Relaxed surfaces of TaTi5Os4 (R-3m)

Miller indices refer to the conventional cell with roughly a = 4.4 Å, c = 27.0 Å. A slab's termination, or an adsorbate's site, needn't be the most stable one. Unless it was free, the lattice is the bulk crystal's, which may come from another functional.

A (0001) slab (8 Os, 2 Ta and 10 Ti atoms), relaxed in r2SCAN with the first 10 atoms held:
20
Lattice="4.3974 0 0 -2.1987 3.8082 0 0 0 31.9162" pbc="T T F"
Ti 2.199 1.269 12.003
Os 0 0 12.867
Ti 0 2.539 13.739
Os 2.199 1.269 14.611
Ti 0 0 15.475
Os 0 2.539 16.441
Ti 2.199 1.269 17.272
Ta 0 0 18.234
Ti 0 2.539 19.197
Os 2.199 1.269 20.028
Os 0 0 7.846
Ti 0 2.539 8.304
Ta 2.199 1.269 9.071
Ti 0 0 10.246
Os 0 2.539 11.047
Ti 0 0 21.013
Os 0 2.539 21.874
Ti 2.199 1.269 22.818
Os 0 0 23.529
Ti 0 2.539 24.361

A (1 0 -1 10) slab (20 Os, 5 Ta and 25 Ti atoms), relaxed in r2SCAN:
50
Lattice="4.3974 0 0 0 15.5559 0 0 0 23.8077" pbc="T T F"
Ta 2.199 9.304 7.318
Ti 0 1.656 7.507
Ti 0 4.692 7.536
Ti 0 10.891 7.482
Ti 0 14.22 7.46
Os 2.199 0.103 7.628
Ti 0 7.677 7.559
Os 2.199 3.186 7.692
Os 2.199 6.295 7.703
Os 2.199 12.374 7.733
Ta 0 12.468 9.602
Os 0 0.052 9.717
Ti 2.199 1.653 9.665
Os 0 3.174 9.735
Ti 2.199 4.687 9.741
Ti 2.199 7.762 9.726
Os 0 9.325 9.678
Ti 2.199 10.805 9.718
Ti 2.199 14.115 9.657
Os 0 6.224 9.76
Ta 2.199 0.018 11.904
Ti 0 1.629 11.889
Ti 0 4.728 11.91
Os 2.199 6.264 11.916
Ti 0 7.796 11.904
Os 2.199 9.327 11.891
Ti 0 10.863 11.898
Os 2.199 12.456 11.857
Ti 0 13.962 11.919
Os 2.199 3.135 11.95
Os 0 9.367 14.047
Ti 2.199 4.786 14.09
Os 0 6.266 14.13
Ti 2.199 7.829 14.082
Ti 2.199 10.904 14.067
Os 0 12.417 14.072
Ti 2.199 13.938 14.143
Os 0 15.539 14.091
Ti 2.199 1.477 14.151
Ta 0 3.123 14.206
Os 2.199 3.217 16.075
Os 2.199 9.296 16.105
Os 2.199 12.405 16.115
Ti 0 7.914 16.248
Os 2.199 15.488 16.18
Ti 0 1.371 16.348
Ti 0 4.7 16.326
Ti 0 10.899 16.272
Ti 0 13.935 16.301
Ta 2.199 6.287 16.49

A (11-20) slab (20 Os, 5 Ta and 25 Ti atoms), relaxed in r2SCAN:
50
Lattice="7.6165 0 0 2.5388 8.9913 0 0 0 23.6948" pbc="T T F"
Ta 0 0 7.255
Ti 2.595 1.028 7.422
Ti 7.56 7.963 7.422
Ti 7.665 2.819 7.479
Ti 5.078 4.496 7.459
Ti 2.49 6.172 7.479
Os 5.201 1.722 7.633
Os 2.572 3.611 7.61
Os 7.583 5.38 7.61
Os 4.954 7.27 7.633
Ta 3.808 0 9.581
Ti 6.388 0.929 9.622
Os 1.258 1.776 9.644
Os 8.897 7.215 9.644
Ti 3.767 8.062 9.622
Ti 3.822 2.763 9.651
Os 6.345 3.62 9.674
Ti 1.269 4.496 9.667
Os 3.811 5.372 9.674
Ti 6.334 6.228 9.651
Ta 0 0 11.847
Ti 2.559 0.95 11.847
Os 5.091 1.783 11.847
Ti 7.62 2.744 11.847
Os 2.541 3.61 11.847
Ti 5.078 4.496 11.847
Os 7.614 5.381 11.847
Ti 2.535 6.247 11.847
Os 5.065 7.208 11.847
Ti 7.596 8.042 11.847
Ti 3.822 2.763 14.044
Os 6.345 3.62 14.021
Ti 1.269 4.496 14.028
Os 3.811 5.372 14.021
Ti 6.334 6.228 14.044
Ta 3.808 0 14.114
Ti 6.388 0.929 14.073
Os 1.258 1.776 14.05
Os 8.897 7.215 14.05
Ti 3.767 8.062 14.073
Os 5.201 1.722 16.062
Os 2.572 3.611 16.085
Os 7.583 5.38 16.085
Os 4.954 7.27 16.062
Ti 7.665 2.819 16.216
Ti 5.078 4.496 16.236
Ti 2.49 6.172 16.216
Ti 2.595 1.028 16.273
Ti 7.56 7.963 16.273
Ta 0 0 16.439

A (11-23) slab (40 Os, 10 Ta and 50 Ti atoms), relaxed in r2SCAN:
100
Lattice="9.3429 0 0 2.0697 15.0917 0 0 0 25.5788" pbc="T T F"
Ta 8.915 2.386 7.461
Ti 2.842 12.512 7.748
Ti 1.762 4.843 7.756
Os 2.053 2.32 8.082
Ti 3.763 7.196 8.173
Os 3.182 9.955 8.195
Ti 4.785 14.809 8.169
Ti 4.71 1.964 8.514
Os 4.125 4.603 8.454
Os 5.163 12.168 8.491
Ti 5.752 9.512 8.551
Ti 6.671 4.281 8.898
Os 6.159 6.905 8.857
Ti 7.648 11.877 8.905
Os 7.209 14.469 8.875
Os 7.286 1.611 9.22
Ti 8.697 6.646 9.23
Os 8.357 9.288 9.335
Ta 10.327 11.196 9.257
Ti 9.804 14.09 9.284
Ta 9.328 3.9 9.514
Ti 1.631 8.629 9.744
Ti 0.573 1.135 9.775
Os 2.094 6.122 9.997
Os 3.107 13.647 10.008
Ti 2.652 3.472 10.266
Ti 3.673 11.024 10.293
Os 3.136 0.852 10.473
Os 4.183 8.4 10.478
Ti 4.697 5.77 10.675
Ti 5.713 13.329 10.69
Os 5.178 3.128 10.871
Os 6.212 10.692 10.892
Ti 5.665 0.515 11.078
Ti 6.7 8.069 11.075
Os 7.301 5.409 11.286
Os 8.338 12.945 11.285
Ti 7.742 2.804 11.509
Ti 8.791 10.367 11.514
Ta 9.333 7.673 11.641
Ta 8.306 0.109 11.668
Ti 9.903 5.032 11.935
Ti 10.923 12.548 11.897
Os 1.029 2.408 12.141
Os 2.06 9.951 12.138
Ti 2.646 7.31 12.361
Ti 3.673 14.863 12.384
Os 3.134 4.691 12.578
Os 4.159 12.246 12.592
Ti 3.637 2.064 12.789
Ti 4.671 9.61 12.789
Os 5.184 6.974 12.987
Os 6.209 14.528 13.001
Ti 5.67 4.356 13.194
Ti 6.697 11.909 13.218
Os 6.245 1.72 13.438
Os 7.283 9.268 13.441
Ti 8.783 14.188 13.644
Ti 7.763 6.672 13.682
Ta 8.311 4.019 13.91
Ta 9.353 11.547 13.938
Ti 8.874 1.323 14.07
Ti 9.895 8.853 14.065
Os 1.005 6.274 14.294
Os 2.042 13.81 14.293
Ti 1.608 3.613 14.501
Ti 2.643 11.15 14.504
Os 2.095 1 14.708
Os 3.131 8.528 14.687
Ti 3.63 5.89 14.889
Ti 4.646 13.45 14.904
Os 4.137 3.276 15.105
Os 5.16 10.82 15.101
Ti 4.621 0.656 15.313
Ti 5.67 8.195 15.286
Os 6.236 5.572 15.571
Os 7.248 13.097 15.582
Ti 6.7 2.993 15.804
Ti 7.712 10.59 15.834
Ta 7.288 0.228 16.065
Os 10.329 9.932 16.244
Ti 8.882 5.13 16.295
Ta 8.359 8.023 16.322
Ti 9.988 12.574 16.349
Os 9.331 2.517 16.359
Os 2.134 4.75 16.704
Ti 1.695 7.342 16.674
Os 3.184 12.315 16.721
Ti 2.672 14.939 16.681
Ti 3.591 9.707 17.028
Ti 2.564 2.164 17.065
Os 4.18 7.051 17.088
Os 5.218 14.616 17.125
Ti 4.558 4.41 17.41
Os 6.161 9.265 17.384
Ti 5.58 12.024 17.406
Os 5.221 1.808 17.497
Ti 6.501 6.708 17.831
Ti 7.581 14.377 17.823
Ta 7.701 1.741 18.118

A (10-11) slab (24 Os, 6 Ta and 30 Ti atoms), relaxed in r2SCAN:
60
Lattice="4.3974 0 0 0 18.161 0 0 0 26.2126" pbc="T T F"
Ti 0 13.367 7.665
Os 2.199 1.289 8.161
Ti 0 7.679 8.199
Os 0 10.579 8.188
Ti 2.199 16.72 8.184
Os 2.199 14.302 8.736
Os 0 5.335 8.8
Ta 0 0.104 9.033
Ti 0 2.799 9.001
Ta 2.199 9.157 9.002
Ti 2.199 11.841 9.027
Ti 2.199 6.318 9.667
Ti 0 15.469 9.676
Os 2.199 3.725 10.06
Os 0 12.837 10.144
Ti 2.199 1.088 10.5
Ti 0 10.177 10.508
Os 0 7.499 10.789
Os 2.199 16.543 10.808
Ti 0 4.818 11.218
Ti 2.199 13.894 11.288
Os 0 2.132 11.569
Os 2.199 11.214 11.645
Ti 2.199 8.51 11.901
Ti 0 17.586 11.931
Os 2.199 5.867 12.313
Os 0 14.95 12.365
Ti 2.199 3.241 12.71
Ti 0 12.328 12.768
Ta 2.199 0.532 13.106
Ta 0 9.613 13.106
Ti 0 6.898 13.444
Ti 2.199 15.985 13.503
Os 0 4.276 13.847
Os 2.199 13.359 13.899
Ti 0 1.64 14.281
Ti 2.199 10.715 14.312
Os 2.199 8.012 14.568
Os 0 17.094 14.643
Ti 2.199 5.332 14.924
Ti 0 14.408 14.994
Os 2.199 2.683 15.405
Os 0 11.726 15.423
Ti 0 9.049 15.704
Ti 2.199 18.138 15.712
Os 0 6.388 16.068
Os 2.199 15.501 16.153
Ti 0 3.757 16.537
Ti 2.199 12.908 16.545
Ta 0 0.961 17.179
Ti 2.199 7.385 17.186
Ta 2.199 10.069 17.21
Ti 0 16.427 17.211
Os 0 13.891 17.412
Os 2.199 4.924 17.477
Ti 2.199 2.505 18.028
Os 0 8.647 18.024
Ti 0 11.547 18.014
Os 2.199 17.937 18.052
Ti 0 5.858 18.548

A (01-12) slab (12 Os, 3 Ta and 15 Ti atoms), relaxed in r2SCAN with the first 10 atoms held:
30
Lattice="4.3974 0 0 0 9.3429 0 0 0 25.1604" pbc="T T F"
Ti 0 0.586 11.13
Os 2.199 5.203 11.115
Os 0 3.096 11.839
Ti 2.199 7.854 11.864
Os 2.199 1.072 12.587
Ti 0 5.657 12.562
Ti 2.199 3.583 13.296
Os 0 8.309 13.311
Ti 0 1.567 14.045
Ta 2.199 6.238 14.045
Ti 2.199 1.718 7.611
Os 0 6.052 7.763
Ti 0 8.807 8.225
Os 2.199 4.066 8.32
Os 0 2.04 8.89
Ti 2.199 6.697 8.869
Os 2.199 0.038 9.595
Ti 0 4.571 9.646
Ta 0 7.29 10.317
Ti 2.199 2.616 10.407
Ti 2.199 8.886 14.722
Os 0 4.126 14.808
Ti 0 6.707 15.543
Os 2.199 2.106 15.569
Ti 2.199 4.812 16.245
Os 0 0.07 16.314
Ti 0 2.638 16.832
Os 2.199 7.423 16.908
Ti 2.199 0.519 17.579
Ta 0 7.706 18.174

A (10-17) slab (32 Os, 8 Ta and 40 Ti atoms), relaxed in r2SCAN:
80
Lattice="8.7948 0 0 -2.1987 12.6413 0 0 0 25.7347" pbc="T T F"
Ti 5.766 1.66 7.39
Ta 8.083 0.433 7.661
Ti 2.26 1.449 7.84
Os 4.266 3.243 8.224
Ti 6.568 4.883 8.188
Os -0.191 2.825 8.261
Ti 2.116 4.852 8.253
Os -0.029 6.244 8.665
Os 4.377 6.22 8.653
Ti 6.568 7.748 8.792
Ti 2.213 7.765 8.798
Os 4.39 9.246 9.24
Os 0.014 9.214 9.251
Ti 2.19 10.724 9.283
Ti 6.629 10.661 9.392
Os -0.003 12.255 9.637
Os 4.45 12.306 9.598
Ta 6.627 2.621 9.811
Ti 4.365 0.993 9.878
Ta 2.231 2.726 10.043
Ti 0.109 1.03 10.074
Ti -0.014 4.326 10.385
Ti 4.413 4.357 10.442
Os 2.189 5.796 10.714
Os 6.586 5.777 10.707
Ti -0.007 7.35 10.946
Ti 4.395 7.367 10.942
Os 2.197 8.84 11.254
Os 6.594 8.822 11.269
Ti 0.004 10.314 11.519
Ti 4.388 10.326 11.499
Os 2.199 11.83 11.757
Os 6.6 11.799 11.825
Ti 2.228 0.698 12.098
Ti 6.6 0.723 12.057
Os 0.009 2.275 12.317
Os 4.412 2.262 12.266
Ti 2.205 3.763 12.613
Ti 6.595 3.759 12.576
Ta -0.013 5.343 12.858
Ta 4.41 5.365 12.877
Ti 2.193 6.944 13.122
Ti 6.597 6.949 13.158
Os 4.388 8.433 13.418
Os -0.015 8.446 13.468
Ti 2.17 10.009 13.636
Ti 6.592 9.985 13.678
Os 4.394 11.55 13.909
Os 0 11.519 13.977
Ti 0.009 0.382 14.235
Ti 4.394 0.393 14.216
Os 2.2 1.867 14.481
Os 6.598 1.885 14.466
Ti 0.002 3.341 14.793
Ti 4.404 3.358 14.788
Os 2.208 4.912 15.021
Os 6.606 4.931 15.028
Ti -0.016 6.351 15.293
Ti 4.411 6.382 15.35
Ta 2.167 7.981 15.692
Ti 4.289 9.678 15.661
Ta 6.565 8.086 15.923
Ti 0.033 9.714 15.857
Os 6.543 11.043 16.137
Os 2.201 11.094 16.098
Ti 6.563 0.046 16.343
Os 0.008 1.462 16.494
Os 4.384 1.494 16.483
Ti 0.008 12.625 16.452
Ti 2.184 2.943 16.937
Ti 6.624 2.959 16.943
Os 0.02 4.487 17.082
Os 4.426 4.464 17.069
Ti 6.624 5.825 17.546
Ti 2.281 5.856 17.482
Os 0.132 7.464 17.51
Os 4.588 7.882 17.474
Ti 2.138 9.259 17.895
Ta 5.109 10.275 18.074
Ti -1.368 9.047 18.344

A (11-26) slab (24 Os, 6 Ta and 30 Ti atoms), relaxed in r2SCAN with the first 24 atoms held:
60
Lattice="7.6165 0 0 2.5388 10.0091 0 0 0 26.3676" pbc="T T F"
Os 6.347 2.289 11.017
Ti 7.616 7.213 10.977
Ti 1.269 3.073 11.4
Ta 2.539 8.077 11.4
Os 3.808 3.856 11.783
Ti 5.078 8.942 11.823
Ti 6.347 4.632 12.163
Os 7.616 9.688 12.188
Ti 7.616 0.547 12.613
Os 8.886 5.5 12.588
Os 2.539 1.323 12.992
Ti 3.808 6.247 12.953
Ti 5.078 2.107 13.375
Ta 6.347 7.111 13.375
Os 7.616 2.89 13.759
Ti 8.886 7.976 13.798
Ti 2.539 3.666 14.138
Os 3.808 8.722 14.163
Os 5.078 4.534 14.563
Ti 6.347 9.59 14.588
Ti 7.616 5.281 14.928
Os 6.347 0.357 14.967
Ti 1.269 1.141 15.351
Ta 2.539 6.145 15.351
Ta 7.773 9.234 7.299
Ti 1.311 5.01 7.616
Ti 2.545 1.01 7.939
Os 3.734 5.791 8.075
Ti 6.204 6.507 8.282
Os 4.985 1.508 8.402
Ti 7.496 2.398 8.716
Os 8.78 7.384 8.686
Ti 3.62 8.17 8.902
Os 2.455 3.222 9.051
Ti 5.034 4.005 9.351
Ta 6.271 9.015 9.374
Os 7.601 4.792 9.767
Ti 8.929 9.897 9.817
Os 1.265 0.69 10.189
Ti 2.554 5.608 10.222
Os 5.095 6.466 10.611
Ti 3.812 1.49 10.652
Os 3.783 1.937 15.738
Ti 5.123 6.996 15.739
Ti 6.352 2.749 16.086
Os 7.619 7.753 16.14
Os 1.254 3.561 16.552
Ti 2.579 8.624 16.589
Ti 3.684 4.297 16.935
Os 5.16 9.42 16.931
Ti 5.174 0.234 17.32
Os 7.725 1.06 17.635
Ta 6.17 5.183 17.634
Ti 8.919 6.115 17.775
Os 4.038 6.756 17.861
Ti 2.594 1.658 18.038
Os 5.279 2.745 18.233
Ti 6.481 7.891 18.485
Os 8.874 8.496 18.645
Ti 7.76 3.217 18.799

A (0 1 -1 11) slab (40 Os, 10 Ta and 50 Ti atoms), relaxed in r2SCAN:
100
Lattice="8.7948 0 0 2.1987 16.608 0 0 0 25.2087" pbc="T T F"
Ti 8.795 7.15 7.64
Ti 2.206 0.065 8.042
Ti 6.589 0.059 8.044
Os 2.207 12.319 7.994
Os 6.588 12.319 7.995
Os 4.398 4.801 8.339
Ti 2.325 9.063 8.269
Ti 6.47 9.063 8.269
Ta 4.397 13.905 8.314
Ta 8.795 13.886 8.321
Os 8.795 4.629 8.367
Ti 8.795 2.144 8.811
Ti 4.398 2.19 8.818
Os 2.153 6.699 8.906
Os 6.642 6.699 8.905
Ti 8.795 11.312 8.989
Ti 4.397 11.356 9.024
Os 2.198 16.129 9.325
Os 6.597 16.144 9.32
Ti 2.201 4.095 9.507
Ti 6.595 4.094 9.508
Os 8.795 8.698 9.641
Os 4.398 8.709 9.702
Ti 2.197 13.544 10.032
Ti 6.598 13.548 10.031
Os 2.21 1.491 10.118
Os 6.585 1.49 10.119
Ti 8.795 6.033 10.349
Ti 4.398 6.075 10.341
Ta 2.191 10.797 10.37
Ta 6.604 10.798 10.369
Ti 4.399 15.475 10.754
Ti 8.794 15.471 10.755
Os 4.398 3.478 11.008
Os 8.795 3.452 11.02
Ti 2.193 8.078 11.118
Ti 6.602 8.079 11.118
Os 4.398 12.874 11.334
Os 8.794 12.865 11.335
Ti 4.398 0.892 11.589
Ti 8.794 0.884 11.591
Os 2.207 5.512 11.853
Os 6.588 5.512 11.853
Ti 4.397 10.258 11.952
Ti 8.795 10.25 11.955
Os 2.199 14.913 12.236
Os 6.596 14.916 12.235
Ti 2.201 2.906 12.412
Ti 6.594 2.906 12.412
Ta 4.398 7.606 12.624
Ta 8.794 7.596 12.585
Ti 2.197 12.296 12.797
Ti 6.598 12.296 12.797
Os 2.199 0.289 12.973
Os 6.596 0.286 12.974
Ti 8.795 4.944 13.256
Ti 4.397 4.952 13.254
Os 2.19 9.69 13.355
Os 6.604 9.69 13.355
Ti 4.398 14.318 13.618
Ti 8.794 14.31 13.62
Os 4.398 2.337 13.873
Os 8.794 2.328 13.875
Ti 2.204 7.124 14.091
Ti 6.59 7.123 14.091
Os 4.397 11.75 14.189
Os 8.795 11.724 14.201
Ti 2.198 16.335 14.455
Ti 6.597 16.338 14.454
Ta 2.206 4.405 14.839
Ta 6.588 4.404 14.839
Ti 8.794 9.127 14.868
Ti 4.397 9.169 14.859
Os 2.188 13.711 15.09
Os 6.607 13.712 15.09
Ti 2.201 1.658 15.177
Ti 6.594 1.654 15.177
Os 8.794 6.493 15.507
Os 4.398 6.504 15.567
Ti 2.197 11.107 15.702
Ti 6.597 11.108 15.701
Os 4.398 15.681 15.884
Os 8.794 15.666 15.888
Ti 8.795 3.846 16.184
Ti 4.397 3.89 16.22
Os 2.244 8.503 16.303
Os 6.55 8.503 16.304
Ti 8.794 13.012 16.391
Ti 4.397 13.058 16.398
Os 4.397 10.573 16.842
Ta 4.397 1.316 16.888
Ta 8.795 1.297 16.895
Ti 2.073 6.139 16.939
Ti 6.722 6.139 16.94
Os 8.794 10.401 16.87
Os 2.19 2.883 17.215
Os 6.604 2.883 17.214
Ti 2.192 15.137 17.167
Ti 6.603 15.143 17.164
Ti 4.397 8.052 17.568

A (2 1 -3 10) slab (36 Os, 9 Ta and 45 Ti atoms), relaxed in r2SCAN:
90
Lattice="10.326 0 0 -1.8726 11.4827 0 0 0 25.1186" pbc="T T F"
Ta 4.717 4.618 7.386
Ti 6.202 2.582 7.523
Ti 7.376 9.508 7.51
Ti 2.354 0.366 7.599
Ti -0.42 4.918 7.607
Ti 3.139 7.012 7.551
Os 8.542 7.281 7.725
Os 7.559 0.175 7.783
Os 0.954 2.699 7.761
Os 2.096 9.49 7.771
Ta 4.647 9.314 8.383
Ti 9.017 2.276 8.716
Os 3.79 2.352 8.75
Os 7.455 4.558 8.742
Ti 6.163 6.868 8.659
Os -1.784 11.427 8.743
Ti 5.046 0.079 8.771
Ti 2.304 4.57 8.786
Os 0.964 6.833 8.801
Ti -0.381 9.154 8.753
Ti 1.394 1.93 10.041
Ta 6.583 1.906 9.968
Os -0.004 4.237 10.039
Os 3.767 6.509 9.977
Ti 8.949 6.526 10.009
Os 7.51 8.811 10.01
Os 0.917 11.142 10.026
Ti 6.174 11.074 10.028
Ti 5.122 4.221 10.058
Ti 2.346 8.805 10.059
Ti 5.119 8.433 11.234
Ti 4.169 1.535 11.328
Os 9.394 1.536 11.299
Os 2.794 3.835 11.305
Ti 8.033 3.831 11.279
Ti 1.414 6.133 11.293
Ta 6.569 6.142 11.264
Os 0.031 8.448 11.283
Ti -1.352 10.729 11.271
Os 3.755 10.713 11.287
Os 5.638 3.439 12.534
Ti 7.003 1.145 12.561
Os 1.897 1.156 12.561
Ti 0.518 3.444 12.558
Os -0.93 5.749 12.584
Ti 4.19 5.744 12.56
Os 2.811 8.032 12.557
Ti 8.031 8.042 12.558
Ti 1.418 10.335 12.559
Ta 6.581 10.335 12.559
Os 4.678 0.74 13.835
Ti 3.294 3.055 13.826
Os 1.914 5.353 13.813
Ti 7.001 5.357 13.839
Ti 0.539 7.652 13.79
Os 5.64 7.652 13.819
Ti 4.187 9.941 13.848
Os -0.919 9.958 13.832
Ti 9.915 0.754 13.885
Ta 8.465 3.046 13.855
Ti 2.362 0.383 15.059
Os 7.524 0.377 15.109
Os 0.941 2.678 15.141
Ti 6.085 2.661 15.109
Ti -0.414 4.967 15.061
Os 4.712 4.951 15.08
Ti 3.314 7.258 15.077
Os 1.919 9.529 15.093
Ti 6.988 9.596 15.09
Ta 8.451 7.281 15.151
Os 3.744 2.355 16.318
Ti 2.404 4.618 16.332
Ti -0.338 9.109 16.347
Ti 5.089 0.034 16.365
Os 7.579 4.63 16.377
Os 0.918 6.836 16.369
Ti 6.017 6.912 16.402
Os 4.62 9.244 16.375
Ti 8.871 2.32 16.459
Ta -1.812 11.357 16.736
Os 7.475 9.013 17.336
Os 0.739 11.18 17.347
Os 6.493 1.907 17.394
Os 3.754 6.489 17.358
Ti 5.128 4.27 17.511
Ti 2.354 8.821 17.52
Ti 1.569 2.176 17.568
Ti 8.832 6.606 17.596
Ti 5.786 11.163 17.609
Ta -0.009 4.57 17.732

A (01-18) slab (20 Os, 5 Ta and 25 Ti atoms), relaxed in r2SCAN:
50
Lattice="4.3974 0 0 0 13.5637 0 0 0 27.0578" pbc="T T F"
Os 0 3.529 7.684
Ti 0 10.356 7.656
Ti 2.199 12.5 8.175
Os 2.199 6.048 8.255
Ta 0 7.667 8.305
Ti 0 1.217 8.555
Ti 2.199 3.189 8.819
Os 2.199 10.098 9.005
Ti 0 5.273 9.467
Os 0 12.16 9.457
Os 2.199 0.704 9.945
Ti 2.199 7.627 10.072
Os 0 2.841 10.54
Ti 0 9.665 10.537
Ta 2.199 5.026 10.95
Ti 2.199 11.793 11.062
Ti 0 0.337 11.509
Os 0 7.193 11.51
Ti 2.199 2.48 11.959
Os 2.199 9.338 12.045
Ti 0 4.7 12.54
Os 0 11.42 12.51
Os 2.199 0.015 13.043
Ti 2.199 6.84 13.035
Ta 0 2.159 13.529
Ti 0 8.94 13.529
Os 2.199 4.302 14.014
Ti 2.199 11.041 14.023
Os 0 6.461 14.548
Ti 0 13.181 14.518
Os 2.199 8.543 15.013
Ti 2.199 1.837 15.098
Ti 0 3.98 15.548
Os 0 10.688 15.548
Ti 2.199 6.088 15.996
Ta 2.199 12.855 16.108
Os 0 1.476 16.518
Ti 0 8.216 16.521
Ti 2.199 10.254 16.986
Os 2.199 3.614 17.112
Os 0 5.721 17.601
Ti 0 12.608 17.591
Os 2.199 7.783 18.053
Ti 2.199 1.128 18.239
Ti 0 3.1 18.503
Ta 0 10.214 18.753
Os 2.199 11.833 18.803
Ti 2.199 5.381 18.883
Os 0 0.789 19.374
Ti 0 7.525 19.402

A (10-10) slab (36 Os, 9 Ta and 45 Ti atoms), relaxed in r2SCAN:
90
Lattice="4.3974 0 0 0 26.974 0 0 0 25.0553" pbc="T T F"
Ti 0 7.724 7.415
Ta 0 26.768 7.407
Ti 0 19 7.484
Ti 0 2.59 7.606
Ti 0 13.392 7.562
Ti 0 24.173 7.578
Os 0 5.271 7.707
Os 0 21.618 7.689
Os 0 10.612 7.755
Os 0 16.129 7.791
Ta 2.199 9.098 8.411
Ti 2.199 17.034 8.62
Ti 2.199 0.951 8.731
Os 2.199 3.548 8.735
Ti 2.199 6.194 8.691
Os 2.199 14.294 8.703
Ti 2.199 22.487 8.681
Os 2.199 25.277 8.71
Ti 2.199 11.785 8.76
Os 2.199 19.757 8.751
Ta 0 17.987 9.847
Os 0 7.207 9.946
Os 0 1.781 10.002
Ti 0 4.487 10.009
Ti 0 9.913 10.016
Os 0 12.608 10
Ti 0 15.214 10.011
Ti 0 20.799 9.99
Os 0 23.416 10.014
Ti 0 26.059 10.043
Ti 2.199 8.066 11.198
Os 2.199 16.188 11.23
Ti 2.199 18.947 11.235
Ta 2.199 0.004 11.289
Ti 2.199 2.743 11.27
Os 2.199 5.395 11.254
Os 2.199 10.791 11.267
Ti 2.199 13.491 11.274
Os 2.199 21.635 11.254
Ti 2.199 24.236 11.268
Os 0 3.626 12.526
Ti 0 6.264 12.508
Ta 0 8.991 12.528
Ti 0 11.719 12.548
Os 0 14.356 12.529
Ti 0 17.038 12.472
Os 0 19.782 12.485
Ti 0 22.478 12.528
Ti 0 0.944 12.583
Os 0 25.175 12.57
Os 2.199 1.795 13.825
Ti 2.199 4.491 13.782
Os 2.199 7.191 13.789
Os 2.199 12.588 13.802
Ti 2.199 15.24 13.785
Ta 2.199 17.978 13.766
Ti 2.199 20.721 13.787
Os 2.199 23.322 13.801
Ti 2.199 26.01 13.82
Ti 2.199 9.917 13.858
Ti 0 2.769 15.044
Ti 0 8.069 15.04
Ti 0 13.496 15.046
Ti 0 18.898 15.012
Os 0 21.541 15.042
Os 0 5.375 15.055
Os 0 10.776 15.109
Os 0 16.202 15.053
Ti 0 24.158 15.065
Ta 0 26.97 15.209
Ti 2.199 6.198 16.295
Os 2.199 14.434 16.32
Ti 2.199 17.032 16.325
Os 2.199 19.679 16.345
Os 2.199 25.2 16.304
Ti 2.199 0.949 16.435
Os 2.199 3.688 16.352
Ti 2.199 11.788 16.364
Ti 2.199 22.47 16.374
Ta 2.199 8.884 16.644
Os 0 1.854 17.265
Os 0 7.371 17.3
Os 0 12.712 17.348
Ti 0 15.393 17.449
Os 0 23.339 17.366
Ti 0 4.591 17.493
Ti 0 20.784 17.477
Ti 0 10.259 17.64
Ta 0 18.189 17.648
Ti 0 25.956 17.571

A (0 1 -1 20) slab (36 Os, 9 Ta and 45 Ti atoms), relaxed in r2SCAN:
90
Lattice="4.3974 0 0 0 26.9334 0 0 0 25.1896" pbc="T T F"
Ta 0 5.725 7.417
Ti 0 3.113 7.531
Ti 0 23.997 7.475
Ti 0 18.843 7.609
Os 0 21.428 7.646
Ti 0 8.275 7.712
Ti 0 13.5 7.7
Os 0 16.083 7.784
Os 0 0.282 7.859
Os 0 10.804 7.886
Ta 2.199 1.707 8.518
Ti 2.199 20.587 8.617
Ti 2.199 25.933 8.648
Os 2.199 17.962 8.736
Os 2.199 23.298 8.742
Ti 2.199 4.567 8.795
Os 2.199 7.166 8.837
Ti 2.199 9.93 8.841
Ti 2.199 15.248 8.764
Os 2.199 12.625 8.87
Ta 0 25.137 9.848
Os 0 3.675 10.034
Ti 0 16.98 10.009
Ti 0 22.333 9.969
Ti 0 0.997 10.112
Ti 0 6.329 10.129
Os 0 14.315 10.11
Os 0 19.684 10.059
Os 0 8.966 10.159
Ti 0 11.653 10.153
Ti 2.199 18.816 11.224
Os 2.199 0.042 11.266
Ti 2.199 2.732 11.32
Ti 2.199 13.441 11.329
Ta 2.199 21.534 11.269
Ti 2.199 24.274 11.297
Os 2.199 5.402 11.354
Ti 2.199 8.097 11.382
Os 2.199 10.746 11.396
Os 2.199 16.149 11.364
Os 0 23.372 12.499
Ti 0 26.075 12.528
Os 0 1.849 12.582
Ti 0 4.502 12.595
Os 0 7.156 12.607
Ti 0 15.253 12.583
Ta 0 17.969 12.595
Ti 0 20.686 12.607
Ti 0 9.863 12.661
Os 0 12.566 12.691
Ti 2.199 0.908 13.807
Os 2.199 3.603 13.836
Os 2.199 19.79 13.825
Os 2.199 25.192 13.793
Ti 2.199 6.272 13.87
Os 2.199 8.963 13.924
Ti 2.199 11.664 13.892
Ta 2.199 14.405 13.921
Ti 2.199 22.498 13.86
Ti 2.199 17.122 13.966
Os 0 0.039 15.031
Ti 0 24.286 15.037
Ti 0 2.676 15.06
Ti 0 8.008 15.078
Os 0 16.254 15.131
Os 0 21.623 15.079
Os 0 5.329 15.155
Ti 0 13.605 15.22
Ti 0 18.958 15.181
Ta 0 10.801 15.341
Os 2.199 23.314 16.32
Ti 2.199 26.008 16.349
Os 2.199 1.839 16.353
Ti 2.199 4.438 16.394
Os 2.199 12.64 16.448
Ti 2.199 20.691 16.426
Ti 2.199 10.005 16.542
Os 2.199 17.977 16.454
Ti 2.199 15.351 16.573
Ta 2.199 7.298 16.671
Os 0 8.722 17.33
Os 0 25.135 17.303
Os 0 19.856 17.405
Ti 0 0.73 17.478
Os 0 14.511 17.544
Ti 0 22.438 17.49
Ti 0 17.095 17.58
Ti 0 5.892 17.659
Ti 0 11.941 17.714
Ta 0 3.28 17.773
